Relaxed surfaces of V2ReC (P63/mmc)

Miller indices refer to the conventional cell with roughly a = 2.9 Å, c = 13.0 Å. A slab's termination, or an adsorbate's site, needn't be the most stable one. Unless it was free, the lattice is the bulk crystal's, which may come from another functional.

A (0001) slab (2 C, 2 Re and 4 V atoms), relaxed in r2SCAN with the first 3 atoms held:
8
Lattice="2.8374 0 0 -1.4187 2.4573 0 0 0 25.6957" pbc="T T F"
C 0 0 10.605
V 1.419 0.819 11.765
Re 0 1.638 13.931
Re 1.419 0.819 7.37
V 0 1.638 9.428
V 1.419 0.819 16.145
C 0 0 17.304
V 0 1.638 18.401

A (10-11) slab (10 C, 10 Re and 20 V atoms), relaxed in r2SCAN with the first 15 atoms held:
40
Lattice="2.8374 0 0 1.4187 13.5269 0 0 0 27.4567" pbc="T T F"
Re 1.419 9.066 11.71
C 2.837 5.647 11.911
Re 1.419 2.229 12.113
V 1.419 13.477 12.525
V 1.419 6.639 12.927
C 2.837 12.188 13.12
V 2.837 4.21 13.312
V 1.419 10.899 13.714
Re 2.837 8.62 14.126
C 1.419 5.201 14.328
Re 2.837 1.782 14.529
V 2.837 13.03 14.941
V 2.837 6.192 15.344
C 1.419 11.741 15.536
V 1.419 3.763 15.728
V 2.837 0.882 7.718
Re 1.419 2.973 7.743
C 2.837 13.046 8.081
V 2.837 4.977 8.493
V 1.419 11.853 8.85
C 1.419 6.099 9.311
Re 2.837 9.682 9.619
Re 2.837 2.652 9.884
V 1.419 0.411 10.024
V 2.837 7.001 10.399
C 1.419 12.678 10.653
V 1.419 4.674 10.868
V 2.837 11.392 11.247
V 2.837 10.49 16.229
Re 1.419 8.237 16.382
C 2.837 4.743 16.732
Re 1.419 1.401 16.888
V 1.419 12.62 17.368
V 1.419 5.8 17.682
C 2.837 11.408 18.148
V 2.837 3.456 18.228
V 1.419 10.079 18.546
Re 2.837 7.821 18.599
C 1.419 4.422 19.293
V 2.837 5.675 19.89
